Relaxed surfaces of In2Cu2Pd5 (Cmcm)

Miller indices refer to the conventional cell with roughly a = 4.1 Å, b = 32.5 Å, c = 4.1 Å. A slab's termination, or an adsorbate's site, needn't be the most stable one. Unless it was free, the lattice is the bulk crystal's, which may come from another functional.

A (191) slab (20 Cu, 20 In and 50 Pd atoms), relaxed in r2SCAN:
90
Lattice="5.8014 0 0 -1.4838 20.8359 0 0 0 23.4478" pbc="T T F"
In 3.654 12.663 7.043
In 3.642 17.284 7.012
In 5.126 1.072 7.054
In 3.665 8.032 7.06
Cu 0.745 17.302 7.24
Cu 2.217 1.105 7.292
Pd 0.786 3.34 7.295
Pd 3.649 3.332 7.285
Pd 5.105 5.748 7.275
Pd 2.226 5.755 7.275
Cu 0.761 8.041 7.281
Pd -0.681 10.364 7.29
Pd 2.197 10.362 7.289
Cu 0.752 12.681 7.285
Pd -0.693 14.995 7.3
Pd 2.187 14.991 7.301
Pd -0.699 19.606 7.27
Pd 2.181 19.61 7.275
Pd 0.748 1.467 9.422
Pd 3.697 1.462 9.408
Cu 3.665 6.118 9.446
Pd -0.719 13.064 9.447
Pd 2.223 13.065 9.446
Pd -0.715 17.687 9.399
Pd 2.204 17.685 9.4
In 0.767 6.128 9.465
Pd 2.229 8.439 9.452
Pd 5.098 8.44 9.452
In 0.758 10.759 9.503
Cu 3.658 10.768 9.461
In 0.747 15.387 9.52
Cu 3.649 15.409 9.475
In 0.742 20.039 9.491
Cu 3.641 20.054 9.462
Pd 2.22 3.869 9.575
Pd 5.115 3.881 9.573
In 3.646 18.222 11.645
Pd 2.224 6.621 11.71
Pd 5.108 6.618 11.708
Cu 0.76 8.944 11.721
In 3.664 8.939 11.725
Pd -0.707 11.267 11.724
Pd 2.22 11.262 11.724
Cu 0.753 13.585 11.726
In 3.651 13.59 11.722
Pd -0.711 15.908 11.738
Pd 2.207 15.911 11.74
Cu 0.746 18.219 11.677
Pd -0.713 20.495 11.684
Pd 2.198 20.499 11.691
Pd 2.226 2.034 11.764
Pd 5.117 2.03 11.757
Cu 0.768 4.311 11.771
In 3.669 4.307 11.802
In 0.766 7.143 13.927
In 0.755 11.77 13.945
Pd 2.2 18.649 13.874
Pd -0.707 18.66 13.872
Pd 2.249 0.227 14.026
Pd 5.101 0.231 14.04
In 0.772 2.49 13.957
Cu 3.674 2.475 13.986
Pd 2.229 4.843 14.049
Pd 5.111 4.845 14.048
Cu 3.666 7.121 13.973
Pd 2.232 9.466 14.001
Pd 5.092 9.464 14.002
Cu 3.657 11.761 13.987
Pd -0.715 14.09 13.996
Pd 2.217 14.089 13.996
In 0.746 16.401 13.983
Cu 3.65 16.411 14.002
Pd 2.206 7.534 16.148
Pd 5.128 7.538 16.147
Cu 0.781 0.588 16.156
Pd 2.213 2.924 16.178
Pd 5.134 2.919 16.173
Cu 0.769 5.227 16.208
Cu 0.761 9.848 16.163
Pd -0.684 12.168 16.159
Pd 2.195 12.165 16.158
Cu 0.752 14.488 16.167
Pd -0.712 16.774 16.173
Pd 2.21 16.781 16.173
Pd 0.728 19.19 16.153
Pd 3.665 19.197 16.163
In 3.673 0.621 16.393
In 3.673 5.246 16.435
In 3.661 9.866 16.405
In 3.649 14.497 16.388

A (001) slab (12 Cu, 12 In and 30 Pd atoms), relaxed in r2SCAN:
54
Lattice="4.1075 0 0 2.0537 16.2404 0 0 0 24.5824" pbc="T T F"
In 4.107 2.656 7.003
In 4.107 9.955 7.025
Pd 2.054 4.459 7.234
Pd 2.054 8.167 7.238
Pd 2.054 11.735 7.231
Pd 2.054 15.256 7.239
Pd 2.054 0.956 7.285
Cu 4.107 6.313 7.294
Cu 4.107 13.545 7.288
Pd 4.107 0.985 9.207
Cu 2.054 2.688 9.217
Pd 4.107 4.461 9.188
In 2.054 6.311 9.191
Pd 4.107 8.168 9.201
Cu 2.054 9.942 9.197
Pd 4.107 11.698 9.215
In 2.054 13.536 9.234
Pd 4.107 15.292 9.25
Pd 2.054 4.522 11.237
Pd 2.054 8.119 11.241
Pd 2.054 0.955 11.269
In 4.107 2.708 11.272
Cu 4.107 6.319 11.252
In 4.107 9.924 11.286
Pd 2.054 11.717 11.262
Cu 4.107 13.537 11.284
Pd 2.054 15.286 11.275
Pd 4.107 0.955 13.307
Cu 2.054 2.704 13.299
Pd 4.107 4.523 13.32
In 2.054 6.317 13.296
Pd 4.107 8.121 13.342
Cu 2.054 9.921 13.331
Pd 4.107 11.719 13.346
In 2.054 13.532 13.31
Pd 4.107 15.285 13.313
Pd 2.054 0.948 15.333
In 4.107 2.705 15.348
Pd 2.054 4.542 15.367
Cu 4.107 6.298 15.386
Pd 2.054 8.072 15.381
In 4.107 9.93 15.391
Pd 2.054 11.78 15.394
Cu 4.107 13.552 15.365
Pd 2.054 15.256 15.376
Pd 4.107 0.984 17.344
Cu 2.054 2.695 17.295
Pd 4.107 8.073 17.344
Cu 2.054 9.927 17.288
Pd 4.107 11.781 17.349
Pd 4.107 15.285 17.298
Pd 4.107 4.505 17.352
In 2.054 6.285 17.557
In 2.054 13.584 17.579

A (110) slab (12 Cu, 12 In and 30 Pd atoms), relaxed in r2SCAN with the first 20 atoms held:
54
Lattice="4.097 0 0 0 16.3698 0 0 0 26.338" pbc="T T F"
Cu 1.024 10.627 11.018
Pd 3.073 8.831 11.245
In 1.024 7.035 11.472
Pd 3.073 5.245 11.699
Cu 1.024 3.435 11.927
Pd 3.073 1.716 12.145
Pd 1.024 16.2 12.383
Cu 3.073 14.481 12.601
Pd 1.024 12.67 12.83
In 3.073 10.88 13.056
Pd 1.024 9.084 13.283
Cu 3.073 7.289 13.51
Pd 1.024 5.503 13.736
In 3.073 3.706 13.963
Pd 1.024 1.976 14.182
Pd 3.073 0.085 14.421
In 1.024 14.725 14.64
Pd 3.073 12.928 14.867
Cu 1.024 11.142 15.093
Pd 3.073 9.347 15.32
In 1.024 6.418 7.299
Pd 3.073 8.103 7.374
Pd 3.073 4.702 7.713
Cu 1.024 2.925 7.952
Pd 3.073 1.231 8.119
Pd 1.024 15.639 8.372
Cu 3.073 13.959 8.626
In 3.073 10.404 8.801
Pd 1.024 12.194 8.822
Pd 1.024 8.608 9.228
Cu 3.073 6.738 9.493
Pd 1.024 4.973 9.677
In 3.073 3.17 9.906
Pd 1.024 1.439 10.113
Pd 3.073 15.939 10.349
In 1.024 14.206 10.588
Pd 3.073 12.367 10.782
In 1.024 7.548 15.538
Pd 3.073 5.732 15.791
Cu 1.024 3.97 15.993
Pd 3.073 2.267 16.219
Pd 1.024 0.335 16.458
Cu 3.073 15 16.636
Pd 1.024 13.211 16.857
In 3.073 11.314 17.226
Pd 1.024 9.552 17.363
Cu 3.073 7.778 17.484
Pd 1.024 5.991 17.74
Pd 1.024 2.503 18.131
In 3.073 4.23 18.177
Pd 3.073 0.573 18.366
Pd 3.073 13.528 18.797
In 1.024 15.305 18.846
Cu 1.024 11.83 18.948
